Relaxed structures from a DFT study of these cases:
- an S vacancy with added 2 F near the interface of amorphous SiO2 on monolayer MoS2
- an S vacancy near the interface of amorphous SiO2 on monolayer MoS2

They can include metastable forms and reference structures, such as a clean host or a free molecule. Learned potentials proposed many of the starting structures, and made any amorphous part.

A periodic cell (FH8Mo16O86S32Si41, charge -1), relaxed in r2SCAN+rVV10:
184
Lattice="12.6898 0 0 0 10.9897 0 0 0 22.2049" pbc="T T T"
S 2.304 2.715 1.574
S 5.48 2.708 1.57
S 8.654 2.702 1.567
S 11.828 2.707 1.569
S 7.068 5.449 1.569
S 0.725 5.457 1.58
S 3.89 5.451 1.579
S 10.247 5.452 1.574
S 2.315 8.199 1.609
S 5.479 8.201 1.575
S 8.657 8.21 1.575
S 11.823 8.195 1.579
S 7.062 10.948 1.572
S 10.239 10.942 1.568
S 0.721 10.951 1.578
S 3.888 10.951 1.573
Mo 0.723 1.793 3.131
Mo 3.892 1.796 3.124
Mo 7.067 1.791 3.127
Mo 10.239 1.787 3.123
Mo 2.308 4.538 3.141
Mo 5.479 4.536 3.129
Mo 8.658 4.532 3.124
Mo 11.826 4.538 3.13
Mo 0.717 7.282 3.142
Mo 3.902 7.277 3.139
Mo 7.075 7.284 3.121
Mo 10.236 7.283 3.131
Mo 2.307 10.044 3.14
Mo 5.476 10.038 3.131
Mo 8.649 10.031 3.129
Mo 11.825 10.031 3.129
S 2.308 2.704 4.695
S 5.48 2.706 4.686
S 8.658 2.702 4.686
S 11.823 2.708 4.671
S 0.716 5.449 4.701
S 3.899 5.447 4.697
S 10.234 5.448 4.683
S 7.072 5.451 4.68
S 2.311 8.204 4.696
S 5.494 8.195 4.675
S 8.648 8.198 4.687
S 11.818 8.202 4.693
S 10.232 10.943 4.673
S 0.715 10.956 4.696
S 3.892 10.967 4.683
S 7.062 10.952 4.688
H 4.719 8.753 7.053
O 10.679 1.411 7.235
O 4.693 9.671 7.336
H 11.915 6.746 7.384
H 10.742 0.481 7.478
O 0.446 2.492 7.726
O 10.918 3.962 7.66
O 11.027 6.63 7.74
H 10.277 8.263 7.674
O 9.769 9.095 7.706
Si 11.557 2.514 8.044
O 7.29 9.852 8.002
F 2.256 3.94 8.176
Si 5.76 10.117 8.471
Si 10.824 5.256 8.623
Si 8.518 9.085 8.731
O 5.503 0.677 8.786
O 3.152 1.848 8.857
Si 1.65 2.573 8.92
O 8.073 7.587 9.143
O 9.329 5.313 9.232
O 5.466 3.187 9.366
Si 4.605 1.822 9.494
O 6.623 5.452 9.466
O 0.989 1.075 9.656
O 11.365 2.321 9.659
O 11.984 5.204 9.736
Si 8.048 6.128 9.799
O 5.577 9.219 9.804
O 8.883 9.845 10.104
Si 5.525 4.537 10.23
O 4.072 5.211 10.243
O 1.236 3.456 10.32
Si 12.277 1.189 10.401
O 1.636 6.096 10.439
O 11.322 10.836 10.396
Si 0.585 4.874 10.655
O 3.643 7.712 10.717
Si 3.122 6.233 11.024
Si 4.566 8.967 11.023
Si 9.833 10.751 11.015
O 9.16 1.247 11.121
O 4.541 1.622 11.119
O 3.569 10.217 11.239
O 8.12 6.065 11.421
O 5.875 4.358 11.817
O 12.523 1.526 11.985
O 10.573 6.052 11.989
Si 3.842 0.566 12.109
O 9.212 3.683 12.181
O 0.183 5.011 12.255
O 5.492 8.755 12.347
O 7.045 2.162 12.408
Si 8.668 2.163 12.355
Si 9.185 5.305 12.356
O 0.827 10.114 12.486
O 9.849 10.13 12.53
O 3.142 5.982 12.644
O 2.461 1.174 12.672
O 12.586 7.644 12.726
Si 0.923 0.715 12.842
Si 11.924 6.173 12.868
Si 6.09 3.313 13.015
O 4.854 0.108 13.309
Si 0.749 8.813 13.429
Si 5.855 9.837 13.503
O 7.388 10.32 13.454
O 9.122 1.355 13.71
O 4.704 2.792 13.693
O 2.263 8.26 13.692
Si 8.932 10.719 13.74
O 8.919 5.598 13.918
Si 2.818 6.769 14.013
O 6.893 3.962 14.286
O 0.532 0.914 14.4
O 11.46 6.043 14.428
O 0.103 9.316 14.849
O 1.647 6.045 14.901
O 4.187 6.863 14.898
O 5.627 9.12 14.929
Si 9.961 6.068 15.051
O 9.399 10.108 15.149
Si 4.112 2.868 15.2
O 2.871 3.869 15.22
O 9.357 7.493 15.524
Si 0.324 10.774 15.531
O 3.612 1.425 15.725
Si 4.876 8.001 15.813
Si 6.815 3.714 15.881
Si 1.85 4.85 15.976
O 5.25 3.443 16.218
Si 9.29 8.932 16.241
O 7.668 2.397 16.334
O 9.991 5.035 16.298
O 11.791 0.265 16.436
O 0.55 3.975 16.447
O 1.658 10.739 16.447
O 3.725 8.744 16.682
O 7.42 4.95 16.753
Si 2.708 0.87 16.942
O 5.971 7.428 16.887
O 7.911 9.171 17.091
O 10.576 8.951 17.207
O 2.482 5.467 17.347
Si 8.891 4.941 17.48
O 9.64 1.136 17.559
O 1.928 2.083 17.672
Si 11.202 0.86 17.805
Si 8.398 2.13 17.768
Si 0.645 3.077 17.82
Si 6.717 8.441 17.934
O 3.672 0.116 17.998
Si 3.9 9.504 18.104
O 12.006 2.229 18.16
O 8.986 3.553 18.305
O 9.189 6.173 18.457
O 5.49 9.369 18.515
H 6.782 0.838 18.669
O 0.028 8.532 18.686
Si 11.203 9.115 18.683
O 7.354 1.582 18.875
Si 2.139 5.271 18.934
O 0.994 4.105 19.026
O 11.315 10.72 18.977
O 2.77 8.894 19.086
O 7.446 7.849 19.253
H 3.98 4.126 19.483
O 1.577 6.624 19.583
Si 8.926 7.262 19.624
Si 1.36 8.225 19.575
O 10.151 8.34 19.661
O 3.474 4.89 19.766
O 0.979 8.801 21.031
O 8.895 6.604 21.092
H 8.111 6.128 21.381
H 1.602 8.675 21.759

A periodic cell (FH8Mo16O86S32Si41, net moment 1 μB), relaxed in r2SCAN+rVV10:
184
Lattice="12.6898 0 0 0 10.9897 0 0 0 22.2049" pbc="T T T"
S 0.848 0.089 1.549
S 4.014 0.09 1.547
S 7.182 0.09 1.535
S 10.362 0.084 1.531
S 2.431 2.842 1.55
S 5.603 2.835 1.543
S 8.78 2.831 1.537
S 11.954 2.837 1.544
S 0.85 5.588 1.543
S 7.187 5.572 1.543
S 10.37 5.581 1.541
S 5.602 8.331 1.541
S 8.78 8.334 1.532
S 11.94 8.326 1.545
S 4.017 5.583 1.551
S 2.445 8.333 1.579
Mo 0.847 1.919 3.105
Mo 4.02 1.92 3.101
Mo 7.193 1.919 3.096
Mo 10.364 1.913 3.094
Mo 2.44 4.668 3.114
Mo 5.607 4.664 3.103
Mo 8.781 4.661 3.094
Mo 11.945 4.672 3.105
Mo 0.838 7.42 3.111
Mo 4.029 7.41 3.112
Mo 7.197 7.413 3.084
Mo 10.357 7.414 3.097
Mo 2.436 10.172 3.115
Mo 5.604 10.165 3.1
Mo 8.77 10.157 3.086
Mo 11.943 10.159 3.095
S 10.345 0.073 4.633
S 11.946 2.831 4.643
S 0.831 5.6 4.613
S 7.199 5.584 4.65
S 5.626 8.326 4.647
S 8.768 8.329 4.648
S 0.836 0.089 4.666
S 4.024 0.098 4.661
S 7.192 0.088 4.654
S 2.435 2.824 4.665
S 5.61 2.832 4.66
S 8.781 2.83 4.655
S 4.036 5.582 4.669
S 10.348 5.583 4.654
S 2.438 8.336 4.669
S 11.933 8.339 4.66
F 0.547 6.138 6.559
O 11.095 1.373 7.132
H 4.59 8.569 7.158
H 11.859 6.61 7.265
O 4.554 9.501 7.385
H 10.83 0.527 7.508
O 10.941 3.954 7.68
H 10.222 8.267 7.713
O 9.675 9.078 7.729
O 11.022 6.638 7.793
O 0.613 2.713 7.915
O 7.169 9.813 7.98
Si 11.67 2.566 8.057
Si 5.636 10.061 8.452
O 5.272 0.633 8.643
Si 10.813 5.267 8.638
Si 8.399 9.043 8.718
O 3.087 2.121 8.845
O 7.977 7.536 9.124
Si 1.534 2.32 9.203
O 9.313 5.285 9.248
O 5.502 3.094 9.429
Si 4.55 1.799 9.482
O 6.593 5.383 9.489
O 11.381 2.231 9.636
O 0.914 0.901 9.767
O 11.965 5.108 9.768
Si 8.015 6.085 9.802
O 5.533 9.298 9.871
O 8.72 9.809 10.104
O 4.024 5.071 10.248
Si 5.517 4.468 10.273
O 1.304 3.452 10.359
O 1.631 6.048 10.444
O 11.183 10.727 10.402
Si 12.13 1.049 10.458
Si 0.562 4.857 10.696
O 3.72 7.593 10.659
Si 3.127 6.156 11.027
Si 9.683 10.673 11.032
O 9.1 1.205 11.125
O 4.403 1.483 11.064
Si 4.526 8.904 11.054
O 3.441 10.08 11.296
O 8.091 6.043 11.424
O 5.849 4.322 11.861
O 12.42 1.443 12.006
O 10.542 5.954 12.005
Si 3.733 0.46 12.115
O 9.129 3.631 12.185
O 0.17 4.963 12.287
O 6.968 2.099 12.408
Si 8.592 2.112 12.369
Si 9.13 5.255 12.37
O 5.437 8.7 12.385
O 0.725 10.047 12.505
O 9.717 10.058 12.539
O 2.356 1.112 12.643
O 3.126 5.941 12.645
O 12.515 7.579 12.756
Si 0.83 0.639 12.879
Si 11.873 6.102 12.908
Si 6.045 3.259 13.054
O 4.761 0.054 13.308
Si 0.682 8.744 13.458
Si 5.769 9.791 13.544
O 7.292 10.297 13.513
O 9.055 1.302 13.717
O 4.643 2.743 13.693
O 2.205 8.203 13.684
Si 8.844 10.669 13.776
O 8.858 5.554 13.926
Si 2.77 6.716 14.02
O 6.859 3.872 14.326
O 0.459 0.851 14.429
O 11.399 5.962 14.458
O 1.587 5.986 14.885
O 4.127 6.813 14.916
O 0.051 9.253 14.88
O 5.523 9.088 14.969
Si 9.894 6.007 15.075
Si 4.044 2.813 15.203
O 2.802 3.813 15.206
O 9.345 10.054 15.167
O 9.312 7.441 15.539
Si 0.263 10.709 15.57
O 3.541 1.366 15.714
Si 6.749 3.642 15.927
Si 4.803 7.945 15.85
Si 1.788 4.795 15.972
O 5.175 3.386 16.227
O 9.909 4.968 16.314
Si 9.237 8.878 16.264
O 7.587 2.322 16.395
O 0.491 3.921 16.449
O 11.732 0.205 16.467
O 1.606 10.681 16.465
O 3.648 8.668 16.728
O 7.347 4.884 16.791
O 5.915 7.377 16.905
Si 2.655 0.819 16.951
O 7.853 9.117 17.102
O 10.52 8.902 17.231
O 2.43 5.417 17.333
Si 8.823 4.882 17.512
O 9.585 1.086 17.588
O 1.875 2.034 17.672
Si 11.147 0.811 17.837
Si 8.339 2.07 17.821
Si 0.593 3.029 17.828
O 3.63 0.071 17.998
Si 6.662 8.391 17.953
Si 3.845 9.459 18.131
O 11.957 2.179 18.177
O 8.925 3.499 18.342
O 9.13 6.123 18.474
O 5.437 9.32 18.532
H 6.742 0.773 18.748
O 12.663 8.484 18.708
Si 11.149 9.067 18.708
O 7.316 1.518 18.945
Si 2.096 5.226 18.925
O 0.95 4.062 19.025
O 11.261 10.671 19.007
O 2.716 8.877 19.13
O 7.393 7.803 19.271
H 3.946 4.086 19.459
O 1.541 6.582 19.572
Si 8.872 7.214 19.642
Si 1.31 8.179 19.59
O 3.436 4.846 19.75
O 10.098 8.289 19.685
O 8.838 6.558 21.113
O 0.929 8.729 21.058
H 8.062 6.057 21.38
H 1.61 8.697 21.741

A periodic cell (FH8Mo16O86S32Si41, net moment 1 μB), relaxed in r2SCAN+rVV10:
184
Lattice="12.6898 0 0 0 10.9897 0 0 0 22.2049" pbc="T T T"
S 10.392 0.049 1.505
S 0.871 0.056 1.518
S 4.039 0.062 1.521
S 7.212 0.057 1.507
S 2.461 2.816 1.52
S 5.632 2.809 1.51
S 8.809 2.803 1.503
S 11.979 2.807 1.506
S 7.217 5.545 1.517
S 0.878 5.559 1.525
S 4.046 5.553 1.519
S 10.4 5.55 1.515
S 5.634 8.304 1.514
S 8.811 8.304 1.51
S 11.97 8.29 1.527
S 2.466 8.302 1.552
Mo 0.867 1.887 3.065
Mo 4.054 1.9 3.078
Mo 7.225 1.891 3.062
Mo 10.389 1.884 3.062
Mo 2.469 4.645 3.089
Mo 5.633 4.636 3.072
Mo 8.812 4.63 3.066
Mo 11.979 4.638 3.072
Mo 0.868 7.382 3.088
Mo 4.058 7.382 3.077
Mo 7.228 7.384 3.061
Mo 10.386 7.38 3.075
Mo 2.459 10.144 3.088
Mo 5.629 10.138 3.073
Mo 8.799 10.127 3.062
Mo 11.973 10.125 3.073
S 10.376 0.047 4.607
S 0.862 0.058 4.638
S 4.048 0.07 4.634
S 7.22 0.062 4.625
S 2.495 2.826 4.615
S 5.654 2.804 4.626
S 8.81 2.8 4.625
S 11.969 2.81 4.611
S 10.386 5.546 4.626
S 0.864 5.552 4.646
S 4.061 5.564 4.636
S 7.227 5.551 4.623
S 2.465 8.303 4.639
S 5.65 8.297 4.617
S 8.798 8.299 4.626
S 11.966 8.298 4.64
F 3.165 3.212 6.266
H 4.766 8.725 6.911
O 11.101 1.378 7.128
H 11.843 6.732 7.33
O 4.572 9.557 7.352
H 10.775 0.549 7.495
O 10.961 3.966 7.683
H 10.214 8.346 7.723
O 11.018 6.648 7.82
O 9.677 9.157 7.765
O 0.61 2.719 7.94
O 7.165 9.84 7.999
Si 11.669 2.562 8.063
Si 5.627 10.081 8.459
O 5.275 0.644 8.716
Si 10.813 5.256 8.659
Si 8.391 9.077 8.742
O 3.076 2.102 8.923
O 8.002 7.551 9.11
Si 1.523 2.313 9.231
O 9.31 5.294 9.244
O 5.489 3.126 9.45
Si 4.552 1.822 9.533
O 6.592 5.408 9.497
O 11.354 2.234 9.64
O 0.881 0.897 9.779
O 11.967 5.119 9.782
Si 8.015 6.106 9.802
O 5.501 9.264 9.847
O 8.687 9.819 10.146
Si 5.513 4.501 10.288
O 4.028 5.122 10.268
O 1.281 3.445 10.39
O 11.154 10.733 10.422
Si 12.102 1.054 10.471
O 1.619 6.044 10.46
Si 0.555 4.854 10.728
O 3.656 7.638 10.717
O 9.085 1.224 11.149
O 4.432 1.536 11.126
Si 3.11 6.179 11.059
Si 4.508 8.935 11.06
Si 9.658 10.688 11.063
O 3.453 10.14 11.289
O 8.099 6.07 11.421
O 5.846 4.355 11.877
O 12.397 1.453 12.017
O 10.543 5.978 12.012
Si 3.732 0.501 12.144
O 9.127 3.657 12.195
O 0.157 4.973 12.313
O 6.961 2.132 12.431
Si 8.584 2.14 12.39
Si 9.128 5.281 12.377
O 5.434 8.742 12.382
O 0.728 10.065 12.517
O 2.341 1.145 12.648
O 9.701 10.081 12.571
O 3.102 5.945 12.674
O 12.521 7.596 12.766
Si 0.82 0.659 12.888
Si 11.868 6.126 12.925
Si 6.034 3.291 13.072
O 4.731 0.07 13.352
Si 0.682 8.764 13.473
O 7.274 10.342 13.53
Si 5.757 9.816 13.56
O 9.049 1.334 13.74
O 4.633 2.774 13.715
O 2.204 8.221 13.705
Si 8.827 10.702 13.804
O 8.848 5.588 13.928
Si 2.759 6.731 14.046
O 6.847 3.905 14.345
O 0.448 0.871 14.438
O 11.386 5.996 14.471
O 1.573 6.013 14.916
O 4.12 6.824 14.936
O 0.044 9.274 14.891
O 5.533 9.085 14.973
Si 9.879 6.037 15.085
Si 4.034 2.842 15.226
O 2.795 3.845 15.231
O 9.32 10.085 15.196
O 9.293 7.47 15.549
Si 0.253 10.731 15.582
O 3.529 1.395 15.733
Si 6.74 3.668 15.946
Si 4.8 7.958 15.865
Si 1.778 4.821 16.002
O 5.167 3.411 16.249
O 9.895 4.991 16.316
Si 9.219 8.901 16.285
O 7.58 2.35 16.41
O 11.721 0.227 16.478
O 0.482 3.943 16.474
O 1.597 10.707 16.476
O 3.647 8.696 16.73
O 7.337 4.91 16.809
O 5.904 7.39 16.928
Si 2.646 0.841 16.968
O 7.838 9.133 17.129
O 10.506 8.922 17.245
O 2.417 5.44 17.364
Si 8.816 4.909 17.521
O 9.576 1.109 17.602
O 1.866 2.055 17.695
Si 8.334 2.098 17.837
Si 11.137 0.831 17.851
Si 0.583 3.049 17.851
O 3.621 0.09 18.012
Si 6.648 8.404 17.979
Si 3.835 9.477 18.141
O 11.947 2.197 18.194
O 8.924 3.527 18.352
O 9.128 6.156 18.472
O 5.423 9.334 18.553
O 12.649 8.5 18.716
Si 11.136 9.086 18.722
H 6.743 0.802 18.776
O 7.311 1.553 18.963
Si 2.081 5.247 18.957
O 11.251 10.69 19.019
O 0.938 4.079 19.051
O 2.702 8.887 19.128
O 7.381 7.814 19.295
H 3.916 4.094 19.519
O 1.521 6.603 19.599
Si 1.296 8.201 19.601
Si 8.865 7.23 19.655
O 10.085 8.312 19.701
O 3.418 4.87 19.785
O 8.844 6.553 21.114
O 0.919 8.773 21.061
H 8.068 6.058 21.393
H 1.599 8.737 21.745

A periodic cell (FH8Mo16O86S32Si41, charge +1), relaxed in r2SCAN+rVV10:
184
Lattice="12.6898 0 0 0 10.9897 0 0 0 22.2049" pbc="T T T"
S 2.635 2.736 1.54
S 5.832 2.732 1.505
S 8.984 2.721 1.51
S 12.138 2.728 1.501
S 1.041 5.498 1.504
S 4.237 5.494 1.513
S 7.392 5.464 1.527
S 10.564 5.474 1.511
S 2.646 8.224 1.547
S 5.817 8.223 1.517
S 8.983 8.226 1.514
S 12.136 8.215 1.523
S 1.042 10.956 1.513
S 4.229 10.952 1.507
S 7.395 10.966 1.516
S 10.565 10.961 1.511
Mo 1.002 1.786 3.07
Mo 4.277 1.786 3.059
Mo 7.406 1.812 3.073
Mo 10.562 1.808 3.07
Mo 8.987 4.548 3.072
Mo 2.638 4.624 3.071
Mo 5.808 4.555 3.079
Mo 12.153 4.562 3.064
Mo 1.036 7.311 3.08
Mo 4.242 7.31 3.086
Mo 7.403 7.305 3.069
Mo 10.559 7.302 3.075
Mo 5.812 10.05 3.078
Mo 8.979 10.045 3.072
Mo 12.149 10.043 3.074
Mo 2.639 10.066 3.084
S 2.646 2.73 4.422
S 5.833 2.725 4.636
S 8.988 2.721 4.635
S 12.131 2.739 4.619
S 1.03 5.491 4.638
S 4.238 5.491 4.644
S 7.404 5.471 4.631
S 10.564 5.469 4.627
S 2.636 8.23 4.636
S 5.832 8.222 4.635
S 8.977 8.216 4.634
S 12.137 8.22 4.64
S 1.034 10.956 4.642
S 4.235 10.968 4.634
S 7.402 10.968 4.635
S 10.556 10.956 4.618
F 2.687 2.733 6.011
O 11.054 1.452 7.118
H 4.501 8.556 7.263
O 4.506 9.512 7.361
H 10.687 0.647 7.5
O 10.904 4.033 7.689
H 11.937 6.952 7.749
H 10.12 8.358 7.72
O 9.57 9.16 7.725
O 11.011 6.721 7.875
O 0.551 2.792 7.951
O 7.088 9.888 8
Si 11.609 2.63 8.078
Si 5.547 10.109 8.459
O 5.164 0.677 8.631
Si 10.76 5.314 8.686
Si 8.308 9.106 8.74
O 3.009 2.176 8.875
O 7.899 7.586 9.111
Si 1.46 2.365 9.243
O 9.243 5.348 9.222
O 5.432 3.137 9.44
Si 4.476 1.845 9.503
O 6.528 5.423 9.492
O 11.295 2.278 9.643
O 0.822 0.942 9.767
O 11.918 5.153 9.798
Si 7.942 6.14 9.805
O 5.437 9.335 9.866
O 8.641 9.845 10.132
Si 5.455 4.51 10.29
O 3.963 5.12 10.263
O 1.228 3.481 10.41
O 11.097 10.771 10.405
Si 12.043 1.091 10.472
O 1.57 6.077 10.459
O 3.639 7.641 10.674
Si 0.505 4.892 10.751
O 9.024 1.251 11.143
O 4.343 1.52 11.08
Si 3.066 6.199 11.054
Si 4.447 8.953 11.072
Si 9.603 10.718 11.058
O 3.365 10.13 11.31
O 8.039 6.096 11.419
O 5.791 4.369 11.874
O 12.341 1.488 12.014
O 10.484 5.992 12.016
Si 3.66 0.507 12.136
O 9.056 3.682 12.194
O 0.107 5.013 12.33
O 6.896 2.147 12.428
Si 8.52 2.161 12.389
Si 9.064 5.304 12.382
O 5.374 8.755 12.388
O 0.652 10.097 12.517
O 2.279 1.166 12.644
O 9.651 10.107 12.563
O 3.058 5.985 12.668
O 12.446 7.63 12.77
Si 0.755 0.688 12.893
Si 11.802 6.157 12.938
Si 5.976 3.308 13.075
O 4.684 0.098 13.328
Si 0.614 8.796 13.476
O 7.225 10.356 13.52
Si 5.705 9.841 13.557
O 8.991 1.354 13.736
O 4.568 2.797 13.705
O 2.138 8.254 13.692
Si 8.776 10.721 13.801
O 8.783 5.617 13.932
Si 2.701 6.769 14.042
O 6.789 3.922 14.346
O 0.387 0.903 14.441
O 11.321 6.022 14.481
O 1.514 6.046 14.904
O 4.059 6.864 14.934
O 12.675 9.306 14.896
O 5.473 9.127 14.975
Si 9.813 6.06 15.092
Si 3.966 2.869 15.216
O 2.727 3.872 15.217
O 9.271 10.105 15.192
O 9.234 7.492 15.563
Si 0.191 10.763 15.587
O 3.462 1.422 15.724
Si 6.671 3.694 15.948
Si 4.742 7.996 15.864
Si 1.715 4.852 15.989
O 5.095 3.442 16.242
O 9.825 5.009 16.32
Si 9.169 8.928 16.29
O 7.506 2.376 16.422
O 11.657 0.258 16.482
O 0.418 3.98 16.469
O 1.531 10.739 16.486
O 3.589 8.733 16.731
O 7.266 4.938 16.811
O 5.846 7.43 16.928
Si 2.583 0.877 16.966
O 7.791 9.167 17.137
O 10.457 8.946 17.255
O 2.36 5.474 17.35
Si 8.745 4.934 17.522
O 9.515 1.149 17.606
O 1.808 2.095 17.691
Si 8.265 2.126 17.845
Si 0.523 3.086 17.846
Si 11.075 0.87 17.851
O 3.562 0.131 18.012
Si 6.593 8.442 17.978
Si 3.783 9.519 18.136
O 11.889 2.233 18.197
O 8.845 3.559 18.367
O 9.062 6.184 18.473
O 5.37 9.377 18.553
Si 11.071 9.126 18.735
H 6.661 0.838 18.762
O 12.582 8.536 18.777
Si 2.026 5.282 18.94
O 7.25 1.568 18.974
O 0.879 4.119 19.046
O 11.186 10.731 19.026
O 2.654 8.927 19.133
O 7.318 7.847 19.3
H 3.928 4.208 19.394
O 1.469 6.634 19.6
Si 8.804 7.264 19.647
Si 1.256 8.232 19.61
O 10.012 8.356 19.715
O 3.37 4.897 19.762
O 8.787 6.576 21.111
O 0.954 8.791 21.105
H 8.108 5.914 21.27
H 1.735 8.93 21.648

A periodic cell (FH8Mo16O86S32Si41, charge +1), relaxed in r2SCAN+rVV10:
184
Lattice="12.6898 0 0 0 10.9897 0 0 0 22.2049" pbc="T T T"
S 2.524 2.693 1.508
S 5.692 2.701 1.523
S 8.857 2.696 1.518
S 12.025 2.688 1.501
S 7.268 5.439 1.528
S 0.935 5.458 1.541
S 4.119 5.453 1.521
S 10.428 5.452 1.507
S 2.541 8.204 1.529
S 5.688 8.194 1.525
S 8.858 8.202 1.522
S 12.014 8.202 1.517
S 0.931 10.941 1.525
S 4.109 10.941 1.518
S 7.27 10.942 1.518
S 10.436 10.937 1.512
Mo 0.931 1.791 3.069
Mo 4.104 1.781 3.074
Mo 7.276 1.781 3.079
Mo 10.445 1.774 3.072
Mo 2.564 4.506 3.079
Mo 5.693 4.531 3.087
Mo 8.858 4.529 3.077
Mo 11.984 4.51 3.064
Mo 0.93 7.34 3.078
Mo 4.107 7.278 3.091
Mo 7.279 7.276 3.074
Mo 10.44 7.278 3.078
Mo 2.53 10.033 3.083
Mo 5.69 10.029 3.082
Mo 8.853 10.024 3.077
Mo 12.019 10.028 3.075
S 0.922 5.451 4.432
S 2.522 2.679 4.64
S 5.692 2.692 4.64
S 8.863 2.692 4.637
S 12.026 2.69 4.616
S 7.28 5.447 4.639
S 10.424 5.449 4.635
S 2.53 8.219 4.65
S 5.704 8.194 4.635
S 8.853 8.192 4.636
S 12.011 8.215 4.643
S 7.273 10.942 4.641
S 10.431 10.935 4.623
S 0.924 10.952 4.631
S 4.11 10.954 4.635
S 4.123 5.447 4.651
F 0.912 5.456 6.037
O 11.084 1.419 7.12
H 4.577 8.552 7.24
O 4.538 9.501 7.38
H 10.717 0.62 7.514
O 10.939 4.011 7.675
H 11.968 6.934 7.729
H 10.155 8.342 7.7
O 9.611 9.148 7.71
O 11.042 6.699 7.844
O 0.589 2.767 7.922
O 7.126 9.874 7.995
Si 11.647 2.608 8.063
Si 5.589 10.101 8.466
O 5.209 0.669 8.638
Si 10.795 5.297 8.666
Si 8.351 9.095 8.729
O 3.051 2.168 8.853
O 7.946 7.574 9.101
Si 1.501 2.355 9.218
O 9.28 5.332 9.21
O 5.47 3.132 9.439
Si 4.513 1.841 9.496
O 6.566 5.416 9.487
O 11.34 2.272 9.633
O 0.866 0.936 9.758
O 11.959 5.151 9.775
Si 7.983 6.128 9.795
O 5.489 9.333 9.879
O 8.688 9.836 10.119
Si 5.495 4.505 10.288
O 4.003 5.116 10.262
O 1.267 3.479 10.379
O 1.611 6.075 10.444
O 11.138 10.769 10.403
Si 12.088 1.087 10.464
Si 0.545 4.889 10.729
O 3.681 7.638 10.675
Si 3.104 6.196 11.049
Si 9.642 10.712 11.049
O 9.057 1.244 11.132
O 4.366 1.525 11.075
Si 4.488 8.949 11.075
O 3.405 10.127 11.308
O 8.081 6.089 11.409
O 5.831 4.367 11.873
O 12.383 1.486 12.006
O 10.524 5.981 12.003
Si 3.696 0.506 12.132
O 9.091 3.673 12.185
O 0.148 5.007 12.309
O 6.928 2.14 12.421
Si 8.553 2.154 12.379
Si 9.104 5.296 12.372
O 5.404 8.749 12.4
O 0.689 10.092 12.513
O 2.316 1.161 12.648
O 9.681 10.1 12.554
O 3.087 5.979 12.662
O 12.486 7.625 12.759
Si 0.791 0.684 12.889
Si 11.844 6.15 12.921
Si 6.015 3.305 13.074
O 4.724 0.103 13.323
Si 0.65 8.791 13.47
O 7.258 10.345 13.529
Si 5.734 9.84 13.562
O 9.024 1.348 13.726
O 4.605 2.808 13.711
O 2.173 8.247 13.69
Si 8.81 10.715 13.794
O 8.826 5.611 13.922
Si 2.735 6.761 14.038
O 6.839 3.907 14.344
O 0.416 0.898 14.436
O 11.364 6.016 14.466
O 1.55 6.039 14.905
O 4.095 6.857 14.928
O 0.021 9.3 14.891
O 5.486 9.136 14.984
Si 9.857 6.057 15.08
Si 4.017 2.87 15.229
O 9.313 10.102 15.185
O 2.795 3.893 15.263
O 9.275 7.488 15.553
Si 0.228 10.758 15.582
O 3.496 1.425 15.722
Si 6.734 3.674 15.945
Si 4.771 7.987 15.864
Si 1.755 4.863 16.009
O 5.163 3.412 16.252
O 9.877 5.008 16.31
Si 9.202 8.924 16.28
O 7.582 2.362 16.414
O 11.696 0.251 16.483
O 0.468 3.97 16.48
O 1.57 10.739 16.479
O 3.613 8.704 16.744
O 7.322 4.922 16.809
O 5.885 7.42 16.918
Si 2.624 0.872 16.965
O 7.82 9.163 17.12
O 10.487 8.944 17.248
O 2.364 5.514 17.375
Si 8.803 4.925 17.516
O 9.562 1.12 17.642
O 1.855 2.084 17.707
Si 8.322 2.118 17.848
Si 11.128 0.851 17.861
Si 0.57 3.077 17.857
O 3.604 0.116 18.004
Si 6.629 8.433 17.969
Si 3.811 9.504 18.14
O 11.939 2.217 18.207
O 8.916 3.549 18.359
O 9.115 6.173 18.469
O 5.399 9.353 18.554
O 12.639 8.509 18.73
Si 11.125 9.101 18.719
H 6.693 0.86 18.763
O 7.288 1.586 18.972
Si 2.053 5.286 18.966
O 11.264 10.703 19.029
O 0.917 4.111 19.059
O 2.665 8.941 19.137
O 7.369 7.843 19.284
H 3.965 4.214 19.382
Si 8.851 7.254 19.64
Si 1.286 8.218 19.622
O 1.497 6.623 19.666
O 10.073 8.334 19.708
O 3.408 4.897 19.763
O 8.817 6.572 21.107
O 0.986 8.719 21.142
H 8.099 5.956 21.279
H 1.072 9.662 21.309
